Relaxed structures: P6/mmm SrAg5(0001) on Pm-3m CoAl(110)

4 cells of SrAg5(0001) on 10 of CoAl(110), with [11-20] along [001]; the film is strained by +0.9% and −1.1% in the plane and +0.2% along its normal. The learned potential PET-MAD placed the film on the substrate, for up to three pairs of terminations. DFT then relaxed up to 6 Å on each side of the interface, with the rest of the substrate held and the rest of the film rigid, and the same atoms of each slab alone.

The interface (60 Ag, 60 Al, 60 Co and 12 Sr atoms), relaxed in r2SCAN+rVV10:
192
Lattice="5.633 0 0 0 19.9157 0 0 0 38.4" pbc="T T F"
Al 1.409 0.005 7.317
Al 4.225 0.005 7.317
Al 1.409 3.988 7.317
Al 4.225 3.988 7.317
Al 1.409 7.971 7.317
Al 4.225 7.971 7.317
Al 1.409 11.954 7.317
Al 4.225 11.954 7.317
Al 1.409 15.937 7.317
Al 4.225 15.937 7.317
Co 0.001 1.994 7.475
Co 2.817 1.994 7.475
Co 0.001 5.978 7.475
Co 2.817 5.978 7.475
Co 0.001 9.961 7.475
Co 2.817 9.961 7.475
Co 0.001 13.944 7.475
Co 2.817 13.944 7.475
Co 0.001 17.927 7.475
Co 2.817 17.927 7.475
Co 0.001 -0.001 9.412
Co 2.817 -0.001 9.412
Al 1.408 1.991 9.366
Al 4.225 1.991 9.366
Co 0.001 3.982 9.412
Co 2.817 3.982 9.412
Al 1.408 5.974 9.366
Al 4.225 5.974 9.366
Co 0.001 7.966 9.412
Co 2.817 7.966 9.412
Al 1.408 9.957 9.366
Al 4.225 9.957 9.366
Co 0.001 11.949 9.412
Co 2.817 11.949 9.412
Al 1.408 13.941 9.366
Al 4.225 13.941 9.366
Co 0.001 15.932 9.412
Co 2.817 15.932 9.412
Al 1.408 17.924 9.366
Al 4.225 17.924 9.366
Al 1.408 0 11.36
Al 4.224 0 11.36
Co 0 1.991 11.37
Co 2.817 1.991 11.37
Al 1.408 3.983 11.36
Al 4.224 3.983 11.36
Co 0 5.975 11.37
Co 2.817 5.975 11.37
Al 1.408 7.966 11.36
Al 4.224 7.966 11.36
Co 0 9.958 11.37
Co 2.817 9.958 11.37
Al 1.408 11.949 11.36
Al 4.224 11.949 11.36
Co 0 13.941 11.37
Co 2.817 13.941 11.37
Al 1.408 15.932 11.36
Al 4.224 15.932 11.36
Co 0 17.924 11.37
Co 2.817 17.924 11.37
Al 4.23 5.975 13.346
Al 1.413 9.958 13.347
Co 2.814 -0.001 13.352
Co 5.628 -0.001 13.359
Al 1.409 1.991 13.351
Al 4.222 1.991 13.352
Co 0.002 3.984 13.352
Co 2.821 3.983 13.353
Al 1.415 5.975 13.355
Co 0.006 7.966 13.354
Co 2.824 7.966 13.353
Al 4.229 9.957 13.354
Co 0.002 11.949 13.354
Co 2.817 11.949 13.351
Al 1.404 13.941 13.355
Al 4.224 13.941 13.355
Co 2.81 15.933 13.36
Co 5.63 15.934 13.351
Al 1.402 17.924 13.365
Al 4.22 17.925 13.365
Co 2.816 1.99 15.32
Co 5.629 1.996 15.307
Co 0 5.975 15.309
Co 2.846 5.975 15.316
Co 0.02 9.957 15.314
Co 2.819 9.958 15.311
Co 2.808 13.936 15.313
Co 5.629 13.944 15.33
Co 2.804 17.931 15.343
Co 5.62 17.918 15.349
Al 4.212 -0.001 15.37
Al 1.431 3.982 15.353
Al 4.224 3.984 15.372
Al 1.431 7.97 15.362
Al 4.241 7.963 15.369
Al 4.24 11.95 15.356
Al 1.405 11.951 15.366
Al 1.383 15.933 15.371
Al 4.229 15.934 15.354
Al 1.407 19.913 15.358
Co 2.819 15.924 17.232
Co 0.002 0.012 17.269
Co 2.794 0.05 17.323
Al 1.365 2.004 17.326
Al 4.219 2.018 17.349
Co 0.035 4.003 17.267
Al 1.409 5.988 17.26
Co 2.849 7.936 17.326
Co 0.043 7.982 17.3
Al 4.222 9.932 17.291
Co 0.007 11.935 17.335
Co 2.838 11.913 17.269
Al 4.171 13.914 17.343
Co 2.824 4.008 17.352
Al 4.252 5.965 17.418
Al 1.414 9.971 17.382
Al 1.406 13.933 17.37
Co 5.59 15.903 17.353
Al 1.376 17.901 17.405
Al 4.171 17.955 17.411
Ag 2.461 2.329 19.616
Ag 4.85 3.981 19.644
Ag 2.079 12.295 19.642
Ag 5.37 14.037 19.611
Ag 4.87 7.43 19.662
Ag 2.175 8.874 19.665
Ag 5.349 17.236 19.657
Ag 2.341 18.98 19.671
Sr 5.199 0.634 20.13
Sr 2.503 15.658 20.069
Sr 2.138 5.623 20.234
Sr 5 10.709 20.215
Ag 0.84 3.149 21.939
Ag 3.69 13.159 21.933
Ag 2.335 0.691 22.01
Ag 3.665 3.172 22.049
Ag 5.009 5.669 22.011
Ag 3.603 8.148 22.043
Ag 0.783 8.172 22.004
Ag 2.221 10.645 22.011
Ag 0.881 13.149 22.039
Ag 5.191 15.626 22.004
Ag 0.96 18.096 22.022
Ag 3.775 18.124 21.977
Ag 2.253 2.371 24.28
Ag 5.121 3.999 24.274
Ag 5.089 7.331 24.285
Ag 2.251 8.983 24.288
Ag 2.306 12.32 24.274
Ag 5.078 13.942 24.275
Ag 5.113 17.305 24.281
Ag 2.314 18.931 24.284
Sr 5.106 0.694 24.401
Sr 2.284 5.671 24.439
Sr 5.095 10.645 24.43
Sr 2.288 15.623 24.385
Ag 2.281 0.69 26.569
Ag 0.874 3.18 26.569
Ag 3.688 3.181 26.57
Ag 5.098 5.669 26.569
Ag 0.871 8.16 26.57
Ag 3.69 8.159 26.569
Ag 2.281 10.648 26.569
Ag 0.874 13.138 26.569
Ag 3.688 13.138 26.57
Ag 5.098 15.627 26.569
Ag 0.871 18.117 26.57
Ag 3.69 18.116 26.569
Ag 2.283 2.361 28.83
Ag 5.1 4.006 28.831
Ag 5.099 7.34 28.83
Ag 2.284 8.985 28.831
Ag 2.283 12.319 28.83
Ag 5.1 13.964 28.831
Ag 5.099 17.298 28.83
Ag 2.284 18.943 28.831
Sr 5.101 0.692 28.949
Sr 2.285 5.671 28.949
Sr 5.101 10.65 28.949
Sr 2.285 15.629 28.949
Ag 2.276 0.695 31.072
Ag 0.868 3.184 31.096
Ag 3.683 3.184 31.094
Ag 5.093 5.674 31.072
Ag 0.867 8.163 31.094
Ag 3.684 8.163 31.096
Ag 2.276 10.653 31.072
Ag 0.868 13.142 31.096
Ag 3.683 13.142 31.094
Ag 5.093 15.632 31.072
Ag 0.867 18.121 31.094
Ag 3.684 18.12 31.096

The strained slab of P6/mmm SrAg5(0001) alone (60 Ag and 12 Sr atoms), relaxed in r2SCAN+rVV10:
72
Lattice="5.633 0 0 0 19.9157 0 0 0 25.6" pbc="T T F"
Ag 2.255 2.379 7.113
Ag 5.135 3.975 7.112
Ag 5.139 7.363 7.112
Ag 2.243 8.945 7.111
Ag 2.238 12.351 7.111
Ag 5.146 13.925 7.111
Ag 5.138 17.333 7.112
Ag 2.255 18.918 7.114
Sr 5.08 0.694 7.368
Sr 2.311 5.665 7.365
Sr 5.069 10.646 7.367
Sr 2.314 15.632 7.364
Ag 2.283 0.69 9.413
Ag 0.878 3.18 9.43
Ag 3.694 3.18 9.406
Ag 5.104 5.669 9.409
Ag 0.876 8.158 9.433
Ag 3.692 8.158 9.404
Ag 2.281 10.647 9.403
Ag 0.875 13.136 9.436
Ag 3.692 13.138 9.401
Ag 5.104 15.626 9.403
Ag 0.88 18.114 9.431
Ag 3.695 18.117 9.407
Ag 2.297 2.36 11.686
Ag 5.091 3.998 11.686
Sr 2.277 5.669 11.748
Ag 5.09 7.337 11.685
Ag 2.298 8.98 11.685
Sr 5.112 10.647 11.747
Ag 2.3 12.313 11.684
Ag 5.087 13.959 11.685
Sr 2.276 15.624 11.747
Ag 5.092 17.291 11.684
Ag 2.296 18.933 11.687
Sr 5.111 0.688 11.75
Ag 2.286 0.688 13.972
Ag 0.879 3.177 13.972
Ag 3.693 3.178 13.973
Ag 5.103 5.667 13.972
Ag 0.876 8.157 13.973
Ag 3.695 8.156 13.972
Ag 2.286 10.646 13.972
Ag 0.879 13.135 13.972
Ag 3.693 13.136 13.973
Ag 5.103 15.625 13.972
Ag 0.876 18.115 13.973
Ag 3.695 18.114 13.972
Ag 2.288 2.359 16.233
Ag 5.105 4.003 16.234
Ag 5.105 7.338 16.233
Ag 2.289 8.982 16.234
Ag 2.288 12.317 16.233
Ag 5.105 13.961 16.234
Ag 5.105 17.296 16.233
Ag 2.289 18.94 16.234
Sr 5.106 0.69 16.352
Sr 2.29 5.669 16.352
Sr 5.106 10.648 16.352
Sr 2.29 15.627 16.352
Ag 2.282 0.692 18.475
Ag 0.873 3.181 18.499
Ag 3.688 3.182 18.497
Ag 5.098 5.671 18.475
Ag 0.872 8.161 18.497
Ag 3.689 8.16 18.499
Ag 2.282 10.65 18.475
Ag 0.873 13.139 18.499
Ag 3.688 13.139 18.497
Ag 5.098 15.629 18.475
Ag 0.872 18.118 18.497
Ag 3.689 18.118 18.499

The interface (60 Ag, 60 Al, 60 Co and 12 Sr atoms), relaxed in r2SCAN+rVV10:
192
Lattice="5.633 0 0 0 19.9157 0 0 0 38.4" pbc="T T F"
Al 1.409 0.005 7.362
Al 4.225 0.005 7.362
Al 1.409 3.988 7.362
Al 4.225 3.988 7.362
Al 1.409 7.971 7.362
Al 4.225 7.971 7.362
Al 1.409 11.954 7.362
Al 4.225 11.954 7.362
Al 1.409 15.937 7.362
Al 4.225 15.937 7.362
Co 0.001 1.994 7.52
Co 2.817 1.994 7.52
Co 0.001 5.978 7.52
Co 2.817 5.978 7.52
Co 0.001 9.961 7.52
Co 2.817 9.961 7.52
Co 0.001 13.944 7.52
Co 2.817 13.944 7.52
Co 0.001 17.927 7.52
Co 2.817 17.927 7.52
Al 1.408 1.991 9.411
Al 4.225 1.991 9.411
Al 1.408 5.974 9.411
Al 4.225 5.974 9.411
Al 1.408 9.957 9.411
Al 4.225 9.957 9.411
Al 1.408 13.941 9.411
Al 4.225 13.941 9.411
Al 1.408 17.924 9.411
Al 4.225 17.924 9.411
Co 0.001 -0.001 9.457
Co 2.817 -0.001 9.457
Co 0.001 3.982 9.457
Co 2.817 3.982 9.457
Co 0.001 7.966 9.457
Co 2.817 7.966 9.457
Co 0.001 11.949 9.457
Co 2.817 11.949 9.457
Co 0.001 15.932 9.457
Co 2.817 15.932 9.457
Al 1.408 0 11.405
Al 4.224 0 11.405
Co 0 1.991 11.415
Co 2.817 1.991 11.415
Al 1.408 3.983 11.405
Al 4.224 3.983 11.405
Co 0 5.975 11.415
Co 2.817 5.975 11.415
Al 1.408 7.966 11.405
Al 4.224 7.966 11.405
Co 0 9.958 11.415
Co 2.817 9.958 11.415
Al 1.408 11.949 11.405
Al 4.224 11.949 11.405
Co 0 13.941 11.415
Co 2.817 13.941 11.415
Al 1.408 15.932 11.405
Al 4.224 15.932 11.405
Co 0 17.924 11.415
Co 2.817 17.924 11.415
Co 2.802 0.003 13.39
Co 5.618 0.004 13.391
Al 1.403 1.995 13.401
Al 4.221 1.995 13.403
Co 0.006 3.983 13.412
Co 2.823 3.985 13.411
Al 1.42 5.973 13.414
Al 4.241 5.973 13.41
Co 0.016 7.967 13.408
Co 2.833 7.965 13.408
Al 1.425 9.959 13.41
Al 4.237 9.959 13.414
Co 0.007 11.948 13.411
Co 2.823 11.95 13.411
Al 1.404 13.937 13.403
Al 4.22 13.938 13.401
Co 2.801 15.929 13.391
Co 5.619 15.929 13.39
Al 1.388 17.924 13.381
Al 4.205 17.924 13.381
Co 2.771 17.923 15.326
Co 5.588 17.925 15.326
Co 2.805 1.984 15.371
Co 5.625 1.99 15.38
Al 1.426 3.978 15.429
Al 4.245 3.981 15.435
Co 0.028 5.969 15.397
Co 2.854 5.975 15.387
Al 1.447 7.968 15.418
Al 4.263 7.965 15.418
Co 0.037 9.957 15.387
Co 2.845 9.963 15.397
Al 1.428 11.951 15.435
Al 4.243 11.954 15.429
Co 2.809 13.942 15.38
Co 5.621 13.948 15.371
Al 1.381 15.936 15.391
Al 4.18 15.935 15.387
Al 1.363 19.913 15.387
Al 4.197 19.912 15.391
Co 5.56 15.974 17.288
Al 1.304 17.932 17.321
Al 4.121 17.916 17.321
Co 2.744 19.874 17.288
Al 1.387 1.928 17.416
Al 4.194 1.952 17.378
Co 0.05 3.975 17.392
Co 2.847 3.968 17.37
Al 1.497 5.973 17.408
Co 0.067 7.946 17.358
Co 2.883 7.986 17.358
Al 4.313 9.959 17.408
Co 0.031 11.964 17.369
Co 2.866 11.957 17.391
Al 1.377 13.98 17.378
Al 4.203 14.005 17.415
Co 2.746 15.953 17.357
Co 5.563 19.895 17.357
Al 4.249 5.958 17.47
Al 1.433 9.975 17.471
Ag 4.54 3.183 19.643
Ag 4.403 7.937 19.633
Ag 1.587 7.998 19.634
Ag 1.727 12.752 19.644
Ag 2.418 17.807 19.589
Ag 5.234 18.041 19.589
Ag 3.573 0.537 19.659
Ag 1.774 3.178 19.681
Ag 0.247 5.551 19.665
Ag 3.066 10.385 19.665
Ag 4.594 12.759 19.682
Ag 0.758 15.397 19.659
Sr 0.652 0.533 21.626
Sr 3.471 15.402 21.629
Sr 3.122 5.516 21.714
Sr 0.309 10.42 21.713
Ag 3.342 2.206 21.929
Ag 0.302 7.146 21.946
Ag 3.121 8.79 21.946
Ag 0.528 13.73 21.929
Ag 0.693 17.108 21.909
Ag 3.507 18.744 21.909
Ag 0.341 3.847 21.958
Ag 3.161 12.089 21.958
Ag 3.318 0.499 24.172
Ag 1.853 2.986 24.17
Ag 4.668 2.998 24.232
Ag 0.417 5.485 24.206
Ag 1.796 7.972 24.202
Ag 4.613 7.965 24.203
Ag 3.233 10.452 24.206
Ag 1.854 12.94 24.232
Ag 4.672 12.949 24.17
Ag 0.501 15.438 24.172
Ag 1.97 17.914 24.192
Ag 4.786 17.939 24.191
Sr 0.46 0.5 26.467
Ag 3.276 2.16 26.467
Ag 0.46 3.818 26.467
Sr 3.276 5.479 26.467
Ag 0.46 7.139 26.467
Ag 3.276 8.797 26.467
Sr 0.46 10.458 26.467
Ag 3.276 12.118 26.467
Ag 0.46 13.776 26.467
Sr 3.276 15.437 26.467
Ag 0.46 17.097 26.467
Ag 3.276 18.755 26.467
Ag 1.869 2.989 28.75
Ag 4.685 7.968 28.75
Ag 1.869 12.947 28.75
Ag 4.685 17.925 28.75
Ag 3.275 0.497 28.754
Ag 4.683 2.989 28.752
Ag 0.458 5.476 28.754
Ag 1.866 7.968 28.752
Ag 3.275 10.455 28.754
Ag 4.683 12.947 28.752
Ag 0.458 15.434 28.754
Ag 1.866 17.926 28.752
Sr 0.461 0.505 30.822
Sr 3.277 5.484 30.822
Sr 0.461 10.463 30.822
Sr 3.277 15.442 30.822
Ag 3.272 2.186 31.064
Ag 0.461 3.803 31.062
Ag 0.455 7.165 31.064
Ag 3.278 8.782 31.062
Ag 3.272 12.144 31.064
Ag 0.461 13.761 31.062
Ag 0.455 17.123 31.064
Ag 3.278 18.739 31.062

The strained slab of P6/mmm SrAg5(0001) alone (60 Ag and 12 Sr atoms), relaxed in r2SCAN+rVV10:
72
Lattice="5.633 0 0 0 19.9157 0 0 0 25.6" pbc="T T F"
Ag 3.267 0.504 7.128
Ag 1.858 2.993 7.104
Ag 4.674 2.994 7.104
Ag 0.45 5.483 7.128
Ag 1.858 7.973 7.104
Ag 4.675 7.972 7.104
Ag 3.267 10.462 7.128
Ag 1.858 12.951 7.104
Ag 4.674 12.952 7.104
Ag 0.45 15.441 7.128
Ag 1.858 17.931 7.104
Ag 4.675 17.93 7.104
Sr 0.457 0.501 9.246
Sr 3.273 5.481 9.246
Sr 0.457 10.459 9.246
Sr 3.273 15.438 9.246
Ag 3.27 2.172 9.368
Ag 0.456 3.814 9.368
Ag 0.454 7.151 9.368
Ag 3.273 8.793 9.368
Ag 3.27 12.13 9.368
Ag 0.456 13.772 9.368
Ag 0.454 17.109 9.368
Ag 3.273 18.751 9.368
Ag 3.271 0.499 11.626
Ag 1.864 2.99 11.63
Ag 4.678 2.992 11.629
Ag 0.454 5.478 11.626
Ag 1.862 7.971 11.629
Ag 4.681 7.969 11.63
Ag 3.271 10.457 11.626
Ag 1.864 12.948 11.63
Ag 4.678 12.95 11.629
Ag 0.454 15.436 11.626
Ag 1.862 17.928 11.629
Ag 4.681 17.927 11.63
Sr 0.456 0.501 13.899
Ag 3.273 2.161 13.899
Ag 0.456 3.82 13.899
Sr 3.273 5.48 13.899
Ag 0.456 7.14 13.899
Ag 3.273 8.799 13.899
Sr 0.456 10.459 13.899
Ag 3.273 12.119 13.899
Ag 0.456 13.777 13.899
Sr 3.273 15.438 13.899
Ag 0.456 17.098 13.899
Ag 3.273 18.756 13.899
Ag 3.271 0.499 16.185
Ag 1.865 2.99 16.181
Ag 4.679 2.99 16.184
Ag 0.454 5.478 16.185
Ag 1.863 7.969 16.184
Ag 4.682 7.969 16.181
Ag 3.271 10.457 16.185
Ag 1.865 12.948 16.181
Ag 4.679 12.948 16.184
Ag 0.454 15.435 16.185
Ag 1.863 17.927 16.184
Ag 4.682 17.927 16.181
Sr 0.457 0.506 18.254
Sr 3.274 5.485 18.254
Sr 0.457 10.464 18.254
Sr 3.274 15.443 18.254
Ag 3.268 2.187 18.496
Ag 0.458 3.804 18.494
Ag 0.452 7.166 18.496
Ag 3.274 8.783 18.494
Ag 3.268 12.145 18.496
Ag 0.458 13.762 18.494
Ag 0.452 17.124 18.496
Ag 3.274 18.741 18.494
